Relaxed surfaces of CaVO2 (R-3m)

Miller indices refer to the conventional cell with roughly a = 3.3 Å, c = 15.4 Å. A slab's termination, or an adsorbate's site, needn't be the most stable one. Unless it was free, the lattice is the bulk crystal's, which may come from another functional.

A (10-14) slab with H added as an adsorbate (8 Ca, 1 H, 16 O and 8 V atoms, net moment 1 μB), relaxed in r2SCAN+U with the first 8 atoms held:
33
Lattice="6.3658 0 0 0 6.4388 0 0 0 21.961" pbc="T T F"
Ca 3.31 3.217 6.236
Ca 3.31 6.436 6.235
O 5 1.602 6.263
O 5 4.821 6.263
O 1.663 1.6 6.358
V 0.156 3.205 6.382
O 1.664 4.82 6.358
V 0.156 6.424 6.382
O 0.277 0.015 8.537
O 0.277 3.235 8.538
O 3.297 0.012 8.601
V 1.796 1.632 8.587
Ca 4.953 1.616 8.583
O 3.298 3.234 8.603
Ca 4.953 4.834 8.584
V 1.796 4.85 8.587
O 1.923 1.604 10.874
O 4.94 1.601 10.926
Ca 0.263 3.226 10.872
V 3.428 3.218 10.883
O 1.921 4.821 10.866
Ca 0.263 6.431 10.868
V 3.424 6.413 10.874
O 4.952 4.822 10.964
V 5.052 1.629 13.087
O 3.575 3.278 13.066
O 0.172 6.408 13.15
O 3.573 6.411 13.066
Ca 1.905 1.617 13.211
O 0.171 3.273 13.158
V 5.022 4.847 13.226
Ca 1.875 4.837 13.31
H 4.96 4.853 14.947

A (10-14) slab with H added as an adsorbate (8 Ca, 1 H, 16 O and 8 V atoms, net moment 1 μB), relaxed in r2SCAN+U with the first 8 atoms held:
33
Lattice="6.3658 0 0 0 6.4388 0 0 0 21.961" pbc="T T F"
Ca 3.31 3.217 6.236
Ca 3.31 6.436 6.235
O 5 1.602 6.263
O 5 4.821 6.263
O 1.663 1.6 6.358
V 0.156 3.205 6.382
O 1.664 4.82 6.358
V 0.156 6.424 6.382
O 0.275 0.015 8.536
O 0.275 3.236 8.538
O 3.295 0.012 8.599
V 1.793 1.633 8.586
Ca 4.951 1.617 8.582
O 3.295 3.234 8.604
Ca 4.951 4.835 8.584
V 1.794 4.85 8.585
O 1.917 1.606 10.868
O 4.935 1.602 10.92
Ca 0.259 3.227 10.881
V 3.425 3.219 10.877
O 1.918 4.821 10.861
Ca 0.261 6.431 10.863
V 3.415 6.418 10.872
O 4.946 4.825 10.97
O 3.521 0.001 13.057
V 5.036 1.613 13.081
O 3.584 3.283 13.061
O 0.103 6.349 13.146
Ca 1.891 1.611 13.215
O 0.198 3.213 13.161
V 5.003 4.833 13.213
Ca 1.872 4.823 13.305
H 4.884 4.807 14.932

A (10-14) slab with H added as an adsorbate (8 Ca, 1 H, 16 O and 8 V atoms, net moment 1 μB), relaxed in r2SCAN+U with the first 8 atoms held:
33
Lattice="6.3658 0 0 0 6.4388 0 0 0 21.961" pbc="T T F"
Ca 3.31 3.217 6.236
Ca 3.31 6.436 6.235
O 5 1.602 6.263
O 5 4.821 6.263
O 1.663 1.6 6.358
V 0.156 3.205 6.382
O 1.664 4.82 6.358
V 0.156 6.424 6.382
O 0.276 0.016 8.538
O 3.294 0.013 8.602
V 1.794 1.631 8.587
Ca 4.951 1.614 8.581
O 0.275 3.235 8.551
O 3.295 3.233 8.595
Ca 4.951 4.836 8.584
V 1.794 4.851 8.586
O 1.914 1.609 10.872
O 4.947 1.605 10.926
Ca 0.271 3.219 10.858
V 3.417 3.204 10.878
O 1.912 4.814 10.871
O 4.948 4.817 10.933
Ca 0.272 6.437 10.886
V 3.412 6.42 10.863
O 3.534 0.015 13.069
V 5 1.572 13.089
O 3.534 3.23 13.055
V 5.002 4.896 13.123
O 0.208 0.02 13.159
O 0.16 3.223 13.242
Ca 1.945 1.577 13.329
Ca 1.951 4.874 13.325
H 0.179 3.273 14.247

A (10-14) slab with H added as an adsorbate (8 Ca, 1 H, 16 O and 8 V atoms, net moment 1 μB), relaxed in r2SCAN+U with the first 8 atoms held:
33
Lattice="6.3658 0 0 0 6.4388 0 0 0 21.961" pbc="T T F"
Ca 3.31 3.217 6.236
Ca 3.31 6.436 6.235
O 5 1.602 6.263
O 5 4.821 6.263
O 1.663 1.6 6.358
V 0.156 3.205 6.382
O 1.664 4.82 6.358
V 0.156 6.424 6.382
O 0.275 0.016 8.54
O 0.276 3.235 8.541
O 3.294 0.013 8.609
V 1.792 1.632 8.587
Ca 4.954 1.618 8.583
O 3.293 3.233 8.599
Ca 4.955 4.832 8.584
V 1.792 4.851 8.587
V 3.408 6.42 10.833
O 1.919 1.593 10.874
O 4.925 1.59 10.932
Ca 0.27 3.219 10.871
V 3.406 3.204 10.887
O 1.918 4.829 10.87
O 4.931 4.826 10.936
Ca 0.263 6.436 10.893
V 5.074 1.682 13.095
O 3.521 3.229 13.07
V 5.065 4.795 13.128
O 0.2 0.017 13.164
O 3.575 0.021 13.159
O 0.197 3.229 13.181
Ca 1.823 4.797 13.347
Ca 1.827 1.654 13.354
H 3.523 6.412 14.174

A (10-14) slab with H added as an adsorbate (8 Ca, 1 H, 16 O and 8 V atoms), relaxed in r2SCAN+U with the first 8 atoms held:
33
Lattice="6.3658 0 0 0 6.4388 0 0 0 21.961" pbc="T T F"
Ca 3.31 3.217 6.236
Ca 3.31 6.436 6.235
O 5 1.602 6.263
O 5 4.821 6.263
O 1.663 1.6 6.358
V 0.156 3.205 6.382
O 1.664 4.82 6.358
V 0.156 6.424 6.382
O 0.277 0.016 8.539
O 3.295 0.014 8.603
V 1.795 1.632 8.582
Ca 4.952 1.614 8.58
O 0.275 3.235 8.557
O 3.296 3.234 8.598
Ca 4.952 4.836 8.58
V 1.795 4.852 8.582
O 1.913 1.609 10.873
O 4.952 1.605 10.934
Ca 0.27 3.217 10.862
V 3.419 3.202 10.878
O 1.912 4.811 10.875
O 4.953 4.812 10.934
Ca 0.274 6.437 10.883
V 3.415 6.42 10.858
O 3.535 0.014 13.047
V 4.997 1.568 13.113
O 3.535 3.233 13.053
V 4.998 4.906 13.111
O 0.212 0.013 13.16
Ca 1.957 1.574 13.317
O 0.171 3.234 13.305
Ca 1.959 4.882 13.318
H 0.111 3.231 14.293

A (10-14) slab (8 Ca, 16 O and 8 V atoms), relaxed in r2SCAN+U with the first 8 atoms held:
32
Lattice="6.3658 0 0 0 6.4388 0 0 0 21.961" pbc="T T F"
Ca 3.31 3.217 6.236
Ca 3.31 6.436 6.235
O 5 1.602 6.263
O 5 4.821 6.263
O 1.663 1.6 6.358
V 0.156 3.205 6.382
O 1.664 4.82 6.358
V 0.156 6.424 6.382
O 0.276 0.016 8.541
O 0.276 3.235 8.541
O 3.296 0.014 8.604
V 1.795 1.632 8.584
Ca 4.954 1.615 8.581
O 3.296 3.233 8.604
Ca 4.954 4.835 8.581
V 1.795 4.851 8.584
Ca 0.262 0 10.881
O 1.919 1.601 10.859
O 4.939 1.6 10.92
Ca 0.262 3.219 10.881
V 3.42 3.202 10.877
O 1.919 4.82 10.859
O 4.939 4.819 10.92
V 3.421 6.422 10.877
O 3.552 0.015 13.105
V 5.059 1.63 13.08
O 3.552 3.235 13.105
V 5.059 4.849 13.08
O 0.215 0.014 13.2
Ca 1.906 1.618 13.227
O 0.215 3.233 13.2
Ca 1.906 4.838 13.227
